Relaxed surfaces of KGeAs (P63mc)

Miller indices refer to the conventional cell with roughly a = 3.9 Å, c = 12.7 Å. A slab's termination, or an adsorbate's site, needn't be the most stable one. Unless it was free, the lattice is the bulk crystal's, which may come from another functional.

A (10-10) slab (10 As, 10 Ge and 10 K atoms), relaxed in r2SCAN+rVV10:
30
Lattice="3.8734 0 0 0 12.3595 0 0 0 32.3323" pbc="T T F"
Ge 0 0.303 8.506
K 1.937 3.083 8.517
As 1.937 11.155 8.835
K 0 8.582 9.624
As 0 5.222 9.915
Ge 1.937 0.063 11.097
Ge 1.937 6.152 11.15
K 0 2.722 12.07
As 0 11.15 12.17
K 1.937 8.713 13.298
As 1.937 5.027 13.451
Ge 0 0.007 14.382
Ge 0 6.184 14.582
As 1.937 11.177 15.509
K 1.937 2.58 15.586
K 0 8.76 16.746
As 0 4.997 16.823
Ge 1.937 0.004 17.75
Ge 1.937 6.186 17.95
As 0 11.206 18.881
K 0 2.533 19.034
As 1.937 4.97 20.163
K 1.937 8.902 20.263
Ge 0 6.243 21.235
Ge 0 12.332 21.183
As 1.937 11.402 22.418
K 1.937 2.402 22.708
As 0 4.975 23.497
Ge 1.937 6.483 23.826
K 0 9.263 23.815

A (10-10) slab (10 As, 10 Ge and 10 K atoms), relaxed in r2SCAN+rVV10 with the first 14 atoms held:
30
Lattice="3.8734 0 0 0 12.3595 0 0 0 31.2141" pbc="T T F"
Ge 0 0.062 12.253
Ge 0 6.241 12.253
K 1.937 2.63 13.371
As 1.937 11.225 13.371
As 0 5.045 14.489
K 0 8.81 14.489
Ge 1.937 0.062 15.607
Ge 1.937 6.241 15.607
K 0 2.63 16.725
As 0 11.225 16.725
As 1.937 5.045 17.843
K 1.937 8.81 17.843
Ge 0 0.062 18.962
Ge 0 6.241 18.962
K 0 8.927 7.436
As 0 5.587 7.591
Ge 1.937 11.784 8.523
Ge 1.937 6.221 8.926
K 0 2.681 9.352
As 0 11.374 9.978
As 1.937 5.041 11.142
K 1.937 8.841 11.068
K 1.937 2.662 20.147
As 1.937 11.221 20.072
As 0 5.194 21.236
K 0 8.861 21.862
Ge 1.937 0.042 22.288
Ge 1.937 5.605 22.691
As 0 11.766 23.624
K 0 2.747 23.778

A (0001) slab (4 As, 4 Ge and 4 K atoms), relaxed in r2SCAN+rVV10 with the first 2 atoms held:
12
Lattice="3.8734 0 0 0 6.7089 0 0 0 27.9195" pbc="T T F"
K 1.937 1.118 13.96
K 0 4.473 13.96
K 1.937 5.516 8.097
As 1.937 1.154 10.164
As 0 4.45 10.276
Ge 0 0.041 11.387
Ge 1.937 3.322 11.424
As 0 2.213 16.378
As 1.937 5.61 16.389
Ge 1.937 3.382 17.516
Ge 0 6.667 17.635
K 0 2.328 19.861

A (21-30) slab (18 As, 18 Ge and 18 K atoms), relaxed in r2SCAN+rVV10:
54
Lattice="10.248 0 0 0 12.3595 0 0 0 26.9708" pbc="T T F"
K 2.379 2.812 7.957
K 4.366 8.897 7.984
As 2.091 11.315 8.168
Ge 0.193 0.277 8.666
As 4.279 5.622 8.705
Ge 6.619 5.73 8.949
K 8.625 3.043 8.997
K 0.549 8.553 9.383
As 8.643 11.09 9.445
Ge 6.711 0.231 9.697
As 0.696 5.086 9.847
Ge 2.935 0.083 10.257
Ge 2.752 6.229 10.548
As 5.033 11.021 10.484
K 4.976 2.938 10.66
K 7.251 8.579 11.04
As 7.291 5.148 11.261
Ge 9.548 12.334 11.546
Ge 9.611 6.169 11.637
K 1.354 2.65 11.876
As 1.501 11.116 11.87
K 3.646 8.711 12.409
Ge 5.959 12.309 12.56
As 3.61 5.066 12.666
Ge 5.852 6.19 13.054
K 8.007 2.578 13.243
As 8.074 11.078 13.164
K 0.045 8.758 13.728
As 10.226 4.898 13.806
Ge 2.2 0.011 13.917
As 4.442 11.245 14.305
Ge 2.093 6.129 14.411
K 4.406 2.531 14.562
As 6.551 4.936 15.101
K 6.698 8.83 15.095
Ge 8.689 12.349 15.334
Ge 8.752 6.154 15.425
As 0.761 11.328 15.71
K 0.801 2.399 15.931
K 3.076 9.117 16.311
Ge 5.3 0.049 16.423
As 3.02 4.842 16.487
Ge 5.117 6.262 16.713
As 7.356 11.266 17.124
Ge 1.341 6.41 17.274
As 9.657 4.91 17.526
K 7.504 2.373 17.588
K 9.675 9.223 17.974
Ge 1.434 11.91 18.022
Ge 7.859 6.456 18.305
As 3.773 11.802 18.266
As 5.961 5.135 18.803
K 3.686 2.717 18.987
K 5.673 8.991 19.013

A (11-20) slab (12 As, 12 Ge and 12 K atoms), relaxed in r2SCAN+rVV10:
36
Lattice="6.7089 0 0 0 12.3595 0 0 0 25.2435" pbc="T T F"
K 2.413 2.533 7.359
K 4.296 8.712 7.359
As 4.399 5.143 7.824
As 2.31 11.323 7.824
Ge 0.437 0.223 8.582
Ge 6.272 6.403 8.582
As 1.211 4.902 9.628
As 5.498 11.082 9.628
K 5.522 2.775 9.679
K 1.187 8.955 9.679
Ge 3.398 0.114 9.773
Ge 3.31 6.294 9.773
K 2.187 2.546 11.645
Ge 6.697 6.165 11.554
K 4.521 8.726 11.645
Ge 0.012 12.345 11.554
As 4.426 5.024 11.703
As 2.283 11.204 11.703
As 1.072 5.024 13.54
As 5.637 11.204 13.54
K 5.542 2.546 13.598
K 1.167 8.726 13.598
Ge 3.342 6.165 13.69
Ge 3.366 12.345 13.69
Ge 0.044 0.114 15.47
Ge 6.665 6.294 15.47
K 2.167 2.775 15.564
As 4.565 4.902 15.615
K 4.542 8.955 15.564
As 2.144 11.082 15.615
Ge 3.792 0.223 16.661
Ge 2.917 6.403 16.661
As 1.045 5.143 17.419
As 5.664 11.323 17.419
K 5.768 2.533 17.884
K 0.941 8.712 17.884
